Relaxed structures: Fm-3m SnTe(110) on F-43m GaAs(110)

3 cells of SnTe(110) on 4 of GaAs(110), with [1-1-2] along [1-10]; the film is strained by +2.9% and +2.9% in the plane and −2.2% along its normal. The learned potential PET-MAD placed the film on the substrate, for up to three pairs of terminations. DFT then relaxed up to 6 Å on each side of the interface, with the rest of the substrate held and the rest of the film rigid, and the same atoms of each slab alone.

The interface (48 As, 48 Ga, 30 Sn and 30 Te atoms), relaxed in r2SCAN+rVV10:
156
Lattice="7.9899 0 0 0 11.2994 0 0 0 57.6" pbc="T T F"
As 3.987 1.229 6.631
As 7.982 1.229 6.631
As 3.987 6.878 6.631
As 7.982 6.878 6.631
Ga 1.99 2.421 7.3
Ga 5.985 2.421 7.3
Ga 1.99 8.071 7.3
Ga 5.985 8.071 7.3
Ga 3.994 0.015 8.785
Ga 7.989 0.015 8.785
Ga 3.994 5.665 8.785
Ga 7.989 5.665 8.785
As 1.995 4.246 8.884
As 5.99 4.246 8.884
As 1.995 9.896 8.884
As 5.99 9.896 8.884
As 3.994 1.387 10.85
As 7.989 1.387 10.85
Ga 1.997 2.811 10.882
Ga 5.992 2.811 10.882
As 3.994 7.037 10.85
As 7.989 7.037 10.85
Ga 1.997 8.46 10.882
Ga 5.992 8.46 10.882
Ga 0 0 12.864
Ga 3.995 0 12.864
As 1.998 4.237 12.864
As 5.992 4.237 12.864
Ga 0 5.65 12.864
Ga 3.995 5.65 12.864
As 1.998 9.887 12.864
As 5.992 9.887 12.864
As 0 1.412 14.861
As 3.995 1.412 14.861
Ga 1.998 2.825 14.861
Ga 5.992 2.825 14.861
As 0 7.062 14.861
As 3.995 7.062 14.861
Ga 1.998 8.475 14.861
Ga 5.992 8.475 14.861
Ga 0 0 16.859
Ga 3.995 0 16.859
As 1.998 4.237 16.859
As 5.992 4.237 16.859
Ga 0 5.65 16.859
Ga 3.995 5.65 16.859
As 1.998 9.887 16.859
As 5.992 9.887 16.859
As 0 1.412 18.856
As 3.995 1.412 18.856
Ga 1.998 2.825 18.856
Ga 5.992 2.825 18.856
As 0 7.062 18.856
As 3.995 7.062 18.856
Ga 1.998 8.475 18.856
Ga 5.992 8.475 18.856
Ga 0 0 20.854
Ga 3.995 0 20.854
As 1.998 4.237 20.854
As 5.992 4.237 20.854
Ga 0 5.65 20.854
Ga 3.995 5.65 20.854
As 1.998 9.887 20.854
As 5.992 9.887 20.854
As 0 1.412 22.851
As 3.995 1.412 22.851
Ga 1.998 2.825 22.851
Ga 5.992 2.825 22.851
As 0 7.062 22.851
As 3.995 7.062 22.851
Ga 1.998 8.475 22.851
Ga 5.992 8.475 22.851
As 5.996 4.252 24.825
Ga 3.971 5.623 24.833
As 5.993 9.895 24.831
Ga 3.985 11.274 24.825
Ga 7.989 0.003 24.862
As 1.975 4.2 24.871
Ga 0.006 5.663 24.864
As 1.987 9.872 24.876
As 4.022 1.414 26.79
As 4 6.997 26.839
Ga 5.93 8.471 26.796
As 7.924 1.407 26.885
Ga 1.994 2.761 26.882
Ga 5.954 2.906 26.852
As 7.959 7.097 26.879
Ga 2.028 8.411 26.863
Ga 7.895 5.37 28.603
Ga 7.804 11.107 28.743
Ga 4.171 0.015 28.767
As 2.059 4.26 28.799
As 2.034 10.06 28.781
Ga 4.128 5.683 28.93
As 5.958 4.013 28.971
As 5.885 9.595 28.96
Sn 4.802 7.473 30.938
Te 4.479 1.542 31.012
Te 2.218 9.097 31.217
Sn 7.118 0.314 31.429
Te 7.658 5.922 31.4
Sn 2.013 3.98 31.512
Sn 3.303 11.225 33.206
Te 0.726 1.809 33.339
Sn 6.056 4.084 33.385
Te 3.636 5.908 33.444
Te 6.184 9.585 33.381
Sn 0.654 7.706 33.506
Sn 7.282 0.119 35.609
Te 4.809 1.966 35.578
Te 7.478 5.676 35.556
Sn 2.141 3.873 35.696
Sn 4.63 7.714 35.669
Te 2.171 9.49 35.786
Sn 3.495 0.106 37.817
Te 0.832 1.989 37.817
Sn 6.159 3.873 37.817
Te 3.495 5.756 37.817
Sn 0.832 7.639 37.817
Te 6.159 9.522 37.817
Sn 7.49 0.106 40.009
Te 4.827 1.989 40.009
Sn 2.164 3.873 40.009
Te 7.49 5.756 40.009
Sn 4.827 7.639 40.009
Te 2.164 9.522 40.009
Sn 3.495 0.106 42.201
Te 0.832 1.989 42.201
Sn 6.159 3.873 42.201
Te 3.495 5.756 42.201
Sn 0.832 7.639 42.201
Te 6.159 9.522 42.201
Sn 7.49 0.106 44.393
Te 4.827 1.989 44.393
Sn 2.164 3.873 44.393
Te 7.49 5.756 44.393
Sn 4.827 7.639 44.393
Te 2.164 9.522 44.393
Sn 3.495 0.106 46.584
Te 0.832 1.989 46.584
Sn 6.159 3.873 46.584
Te 3.495 5.756 46.584
Sn 0.832 7.639 46.584
Te 6.159 9.522 46.584
Sn 7.498 0.111 48.98
Te 4.897 1.936 48.955
Sn 2.171 3.877 48.98
Te 7.561 5.703 48.955
Sn 4.834 7.644 48.98
Te 2.234 9.469 48.955
Sn 3.31 0.234 50.91
Sn 5.974 4 50.91
Sn 0.647 7.767 50.91
Te 0.944 1.912 50.963
Te 3.607 5.678 50.963
Te 6.27 9.445 50.963

The strained slab of Fm-3m SnTe(110) alone (30 Sn and 30 Te atoms), relaxed in r2SCAN+rVV10:
60
Lattice="7.9899 0 0 0 11.2994 0 0 0 33.6" pbc="T T F"
Te 4.66 1.995 6.944
Te 7.322 5.762 6.943
Te 1.996 9.528 6.943
Sn 2.296 3.661 7.066
Sn 4.96 7.428 7.066
Sn 7.623 11.194 7.066
Sn 3.439 0.028 8.915
Sn 6.102 3.795 8.915
Sn 0.775 7.561 8.914
Te 0.697 1.972 9.014
Te 3.36 5.739 9.013
Te 6.023 9.505 9.014
Te 4.655 1.999 11.362
Sn 2.234 3.703 11.408
Te 7.319 5.765 11.362
Sn 4.898 7.469 11.408
Te 1.992 9.532 11.362
Sn 7.561 11.236 11.408
Sn 3.373 0.078 13.494
Te 0.709 1.962 13.494
Sn 6.036 3.845 13.494
Te 3.373 5.728 13.494
Sn 0.709 7.611 13.494
Te 6.036 9.495 13.494
Sn 7.368 0.078 15.686
Te 4.704 1.962 15.686
Sn 2.041 3.845 15.686
Te 7.368 5.728 15.686
Sn 4.704 7.611 15.686
Te 2.041 9.495 15.686
Sn 3.373 0.078 17.878
Te 0.709 1.962 17.878
Sn 6.036 3.845 17.878
Te 3.373 5.728 17.878
Sn 0.709 7.611 17.878
Te 6.036 9.495 17.878
Sn 7.368 0.078 20.07
Te 4.704 1.962 20.07
Sn 2.041 3.845 20.07
Te 7.368 5.728 20.07
Sn 4.704 7.611 20.07
Te 2.041 9.495 20.07
Sn 3.373 0.078 22.262
Te 0.709 1.962 22.262
Sn 6.036 3.845 22.262
Te 3.373 5.728 22.262
Sn 0.709 7.611 22.262
Te 6.036 9.495 22.262
Te 4.775 1.908 24.632
Te 7.438 5.675 24.632
Te 2.111 9.441 24.632
Sn 7.375 0.083 24.657
Sn 2.048 3.849 24.657
Sn 4.711 7.616 24.657
Sn 3.188 0.206 26.587
Te 0.821 1.884 26.64
Sn 5.851 3.973 26.587
Te 3.484 5.65 26.64
Sn 0.524 7.739 26.587
Te 6.147 9.417 26.64
